Relaxed structures: Y5Ir2Pb

In Y5Ir2Pb, one Y atom in 20 (3-fold site) was replaced by Sc, Ti or Er. All runs used one cell of 32 atoms, in which the atoms and the lattice relaxed.

Y5Ir2Pb (Fmmm), relaxed in PBEsol (our DFT code):
{"group": "Fmmm", "cell": {"a": 10.878, "b": 10.896, "c": 13.48}, "sites": [["Ir", "8g", 0.1387, 0, 0], ["Ir", "8h", 0, 0.1383, 0.5], ["Pb", "8f", 0.25, 0.25, 0.25], ["Y", "8e", 0.25, 0.25, 0], ["Y", "16m", 0, 0.159, 0.133], ["Y", "16n", 0.1591, 0, 0.3668]]}

Y5Ir2Pb (Fmmm), relaxed in BEEF-vdW (VASP):
{"group": "Fmmm", "cell": {"a": 11.092, "b": 11.099, "c": 13.569}, "sites": [["Ir", "8g", 0.1413, 0, 0], ["Ir", "8h", 0, 0.1411, 0.5], ["Pb", "8f", 0.25, 0.25, 0.25], ["Y", "8e", 0.25, 0.25, 0], ["Y", "16m", 0, 0.1566, 0.1339], ["Y", "16n", 0.1566, 0, 0.366]]}

Y5Ir2Pb (Fmmm), relaxed in HSE06 (our DFT code):
{"group": "Fmmm", "cell": {"a": 11.016, "b": 11.018, "c": 13.624}, "sites": [["Ir", "8g", 0.139, 0, 0], ["Ir", "8h", 0, 0.1386, 0.5], ["Pb", "8f", 0.25, 0.25, 0.25], ["Y", "8e", 0.25, 0.25, 0], ["Y", "16m", 0, 0.1586, 0.132], ["Y", "16n", 0.1585, 0, 0.3678]]}

Sc substituting for Y (3-fold site) in Y5Ir2Pb (Fmmm), 1 in 20, relaxed in PBEsol (our DFT code):
32
Lattice="-3.8321 3.8415 -6.7101 3.8415 -3.8321 -6.7101 -7.6959 -7.6959 0.0107" pbc="T T T"
Y -7.685 -7.685 -13.404
Y -5.07 -6.462 -11.616
Y -2.612 -1.212 -11.618
Pb -3.889 -3.821 -10.077
Pb -7.685 -7.682 -10.043
Y -5.064 -8.901 -8.471
Y -2.621 -6.457 -8.514
Y -6.456 -5.056 -8.492
Y -1.223 -2.618 -8.496
Y -5.096 -1.259 -8.521
Y -2.63 1.207 -8.498
Ir -2.768 -8.711 -6.679
Y -7.69 -7.69 -6.694
Y -0.021 -7.665 -6.688
Ir -4.874 -6.605 -6.679
Ir -8.752 -4.915 -6.701
Ir -1.09 -4.927 -6.685
Y -3.829 -3.858 -6.688
Ir -6.628 -2.791 -6.691
Ir 1.064 -2.773 -6.699
Ir -2.776 -1.069 -6.704
Ir -4.905 1.061 -6.704
Sc -2.636 -6.473 -5.065
Y -5.042 -8.879 -4.898
Y -6.467 -5.075 -4.906
Y -1.217 -2.617 -4.908
Y -5.06 -1.223 -4.919
Y -2.616 1.221 -4.917
Pb -3.826 -3.894 -3.367
Pb -7.687 -7.689 -3.333
Y -5.061 -6.461 -1.782
Y -2.622 -1.227 -1.786

Sc substituting for Y (3-fold site) in Y5Ir2Pb (Fmmm), 1 in 20, relaxed in BEEF-vdW (VASP):
32
Lattice="-3.9078 3.9184 -6.7556 3.9184 -3.9078 -6.7556 -7.8385 -7.8385 0.0118" pbc="T T T"
Y -7.827 -7.827 -13.495
Y -5.143 -6.605 -11.686
Y -2.675 -1.214 -11.685
Pb -7.826 -7.824 -10.11
Pb -3.956 -3.895 -10.143
Y -2.679 -6.592 -8.58
Y -6.592 -5.128 -8.56
Y -1.225 -2.689 -8.561
Y -5.174 -1.261 -8.593
Y -2.7 1.213 -8.569
Y -5.134 -9.047 -8.539
Ir -2.807 -1.106 -6.751
Ir -5.019 1.106 -6.751
Ir -2.797 -8.895 -6.723
Y -7.832 -7.833 -6.739
Y -0.015 -7.813 -6.732
Ir -4.982 -6.71 -6.723
Ir -8.937 -5.024 -6.75
Ir -1.13 -5.043 -6.716
Y -3.9 -3.928 -6.732
Ir -6.73 -2.816 -6.737
Ir 1.109 -2.804 -6.743
Sc -2.712 -6.625 -5.095
Y -5.117 -9.03 -4.918
Y -6.611 -5.148 -4.931
Y -1.22 -2.68 -4.929
Y -5.136 -1.223 -4.942
Y -2.683 1.23 -4.939
Pb -7.829 -7.831 -3.355
Pb -3.9 -3.961 -3.387
Y -5.133 -6.597 -1.805
Y -2.694 -1.23 -1.805

Sc substituting for Y (3-fold site) in Y5Ir2Pb (Fmmm), 1 in 20, relaxed in r2SCAN (our DFT code):
32
Lattice="-3.883 3.8875 -6.7743 3.8875 -3.883 -6.7743 -7.7842 -7.7842 0.0049" pbc="T T T"
Y 0.005 0.004 -13.543
Y -5.125 -6.546 -11.74
Y -2.654 -1.225 -11.736
Pb -3.933 -3.873 -10.174
Pb -7.775 -7.772 -10.146
Y -5.12 -9.005 -8.551
Y -2.657 -6.543 -8.589
Y -6.537 -5.11 -8.57
Y -1.231 -2.658 -8.571
Y -5.156 -1.271 -8.604
Y -2.669 1.216 -8.574
Y -0.021 -7.758 -6.751
Ir -8.864 -4.979 -6.771
Y -3.873 -3.906 -6.751
Ir -6.699 -2.814 -6.761
Ir 1.083 -2.802 -6.764
Ir -2.802 -1.089 -6.771
Y 0.002 0.003 -6.769
Ir -4.974 1.083 -6.771
Ir -2.792 -8.822 -6.746
Ir -4.937 -6.678 -6.746
Ir -1.115 -5 -6.746
Sc -2.676 -6.561 -5.129
Y -5.097 -8.982 -4.959
Y -6.548 -5.128 -4.966
Y -1.227 -2.656 -4.962
Y -5.116 -1.231 -4.978
Y -2.655 1.23 -4.971
Pb -7.775 -7.777 -3.372
Pb -3.875 -3.935 -3.4
Y -5.112 -6.539 -1.796
Y -2.66 -1.233 -1.796

Sc substituting for Y (3-fold site) in Y5Ir2Pb (Fmmm), 1 in 20, relaxed in HSE06 (our DFT code):
32
Lattice="-3.8862 3.8881 -6.7805 3.8881 -3.8862 -6.7805 -7.7827 -7.7827 0.002" pbc="T T T"
Y 0.002 -0.002 -13.554
Y -5.127 -6.546 -11.762
Y -2.654 -1.227 -11.753
Pb -7.774 -7.771 -10.158
Pb -3.935 -3.875 -10.184
Y -5.124 -9.011 -8.551
Y -2.657 -6.545 -8.589
Y -6.537 -5.111 -8.573
Y -1.231 -2.656 -8.573
Y -5.164 -1.277 -8.607
Y -2.672 1.216 -8.575
Ir -2.796 -8.816 -6.754
Y -0.02 -7.757 -6.76
Ir -4.929 -6.683 -6.754
Ir -8.859 -4.972 -6.779
Ir -1.108 -4.996 -6.756
Y -3.87 -3.907 -6.76
Ir -6.709 -2.822 -6.769
Ir 1.074 -2.813 -6.769
Ir -2.81 -1.082 -6.778
Y -0.003 0.001 -6.774
Ir -4.969 1.078 -6.778
Sc -2.671 -6.558 -5.145
Y -5.096 -8.983 -4.975
Y -6.546 -5.128 -4.981
Y -1.228 -2.655 -4.972
Y -5.119 -1.232 -4.994
Y -2.656 1.231 -4.982
Pb -7.772 -7.775 -3.377
Pb -3.876 -3.936 -3.404
Y -5.112 -6.538 -1.793
Y -2.657 -1.232 -1.793

Ti substituting for Y (3-fold site) in Y5Ir2Pb (Fmmm), 1 in 20, relaxed in PBEsol (our DFT code):
32
Lattice="-3.8221 3.8496 -6.686 3.8496 -3.8221 -6.686 -7.6893 -7.6893 0.0312" pbc="T T T"
Y 0.025 0.026 -13.362
Y -3.822 -3.802 -13.326
Y -5.052 -6.449 -11.551
Y -2.584 -1.189 -11.561
Pb -7.656 -7.66 -9.974
Pb -3.899 -3.796 -10.041
Y -2.593 -6.429 -8.504
Y -6.431 -5.035 -8.451
Y -1.218 -2.614 -8.454
Y -5.108 -1.272 -8.518
Y -2.622 1.214 -8.473
Y -5.045 -8.881 -8.403
Ir -8.733 -4.897 -6.662
Ir 1.058 -2.778 -6.662
Ir -2.769 -1.051 -6.678
Y 0.013 0.012 -6.676
Ir -4.887 1.067 -6.678
Ir -2.73 -8.643 -6.606
Ir -4.807 -6.566 -6.606
Ir -1.12 -4.956 -6.585
Y -3.815 -3.836 -6.64
Ir -6.617 -2.781 -6.647
Ti -2.665 -6.501 -5.222
Y -6.463 -5.066 -4.865
Y -1.203 -2.598 -4.875
Y -5.042 -1.206 -4.891
Y -2.601 1.234 -4.892
Y -5.014 -8.85 -4.843
Pb -3.81 -3.913 -3.355
Pb -7.674 -7.67 -3.288
Y -5.049 -6.445 -1.765
Y -2.628 -1.232 -1.768

Ti substituting for Y (3-fold site) in Y5Ir2Pb (Fmmm), 1 in 20, relaxed in BEEF-vdW (VASP):
32
Lattice="-3.8933 3.9203 -6.7372 3.9203 -3.8933 -6.7372 -7.8361 -7.8361 0.0302" pbc="T T T"
Y 0.023 0.026 -13.467
Y -3.9 -3.875 -13.427
Y -5.135 -6.594 -11.635
Y -2.645 -1.195 -11.636
Pb -7.803 -7.807 -10.052
Pb -3.968 -3.871 -10.116
Y -2.653 -6.559 -8.576
Y -5.186 -1.28 -8.595
Y -5.118 -9.025 -8.483
Y -6.567 -5.111 -8.529
Y -1.226 -2.689 -8.526
Y -2.693 1.214 -8.548
Ir -2.772 -8.824 -6.661
Ir -4.918 -6.679 -6.661
Ir -8.918 -5.011 -6.721
Y -3.888 -3.914 -6.69
Ir -6.721 -2.814 -6.7
Ir 1.099 -2.808 -6.713
Ir -2.8 -1.092 -6.73
Y 0.013 0.009 -6.729
Ir -4.999 1.107 -6.73
Ir -1.165 -5.071 -6.611
Ti -2.755 -6.662 -5.258
Y -5.098 -9.005 -4.87
Y -6.608 -5.148 -4.898
Y -1.208 -2.658 -4.899
Y -5.117 -1.21 -4.923
Y -2.665 1.242 -4.92
Pb -3.885 -3.981 -3.378
Pb -7.82 -7.816 -3.315
Y -5.124 -6.58 -1.792
Y -2.702 -1.239 -1.789

Ti substituting for Y (3-fold site) in Y5Ir2Pb (Fmmm), 1 in 20, relaxed in r2SCAN (our DFT code):
32
Lattice="-3.8721 3.8914 -6.7563 3.8914 -3.8721 -6.7563 -7.779 -7.779 0.0217" pbc="T T T"
Y -3.879 -3.85 -13.466
Y 0.015 0.012 -13.501
Y -5.114 -6.533 -11.69
Y -2.628 -1.207 -11.688
Pb -7.749 -7.753 -10.09
Pb -3.933 -3.855 -10.143
Y -2.632 -6.514 -8.59
Y -5.172 -1.291 -8.615
Y -2.663 1.219 -8.557
Y -5.108 -8.99 -8.494
Y -6.511 -5.094 -8.538
Y -1.228 -2.654 -8.536
Ir -2.796 -1.072 -6.751
Ir -4.954 1.086 -6.751
Ir -2.759 -8.751 -6.682
Ir -4.869 -6.641 -6.682
Ir -8.845 -4.963 -6.741
Y -3.859 -3.888 -6.709
Ir -6.691 -2.809 -6.731
Ir 1.072 -2.81 -6.731
Y 0.003 0.005 -6.745
Ir -1.149 -5.031 -6.646
Ti -2.717 -6.599 -5.313
Y -5.099 -1.218 -4.962
Y -5.074 -8.955 -4.915
Y -6.543 -5.123 -4.934
Y -1.217 -2.638 -4.932
Y -2.64 1.242 -4.95
Pb -3.864 -3.943 -3.387
Pb -7.762 -7.759 -3.333
Y -5.104 -6.52 -1.782
Y -2.664 -1.238 -1.78

Ti substituting for Y (3-fold site) in Y5Ir2Pb (Fmmm), 1 in 20, relaxed in HSE06 (our DFT code):
32
Lattice="-3.8642 3.878 -6.7722 3.878 -3.8642 -6.7722 -7.7901 -7.7901 0.0154" pbc="T T T"
Y -3.888 -3.854 -13.502
Y 0 -0.003 -13.529
Y -5.135 -6.537 -11.728
Y -2.632 -1.218 -11.716
Pb -3.953 -3.863 -10.174
Pb -7.763 -7.762 -10.118
Y -2.656 -6.527 -8.6
Y -6.515 -5.119 -8.552
Y -1.238 -2.654 -8.563
Y -5.179 -1.308 -8.632
Y -2.662 1.209 -8.571
Y -5.136 -9.008 -8.503
Ir -8.844 -4.973 -6.758
Ir -2.804 -1.075 -6.769
Y -0.01 -0.007 -6.757
Ir -4.946 1.067 -6.769
Ir -2.77 -8.739 -6.701
Ir -4.868 -6.641 -6.701
Ir -1.152 -5.023 -6.668
Y -3.861 -3.894 -6.73
Ir -6.708 -2.837 -6.749
Ir 1.04 -2.831 -6.748
Ti -2.713 -6.584 -5.352
Y -5.075 -8.946 -4.952
Y -6.544 -5.142 -4.956
Y -5.104 -1.233 -4.983
Y -2.642 1.229 -4.966
Y -1.225 -2.639 -4.944
Pb -3.87 -3.96 -3.401
Pb -7.769 -7.77 -3.346
Y -5.126 -6.522 -1.779
Y -2.661 -1.245 -1.791
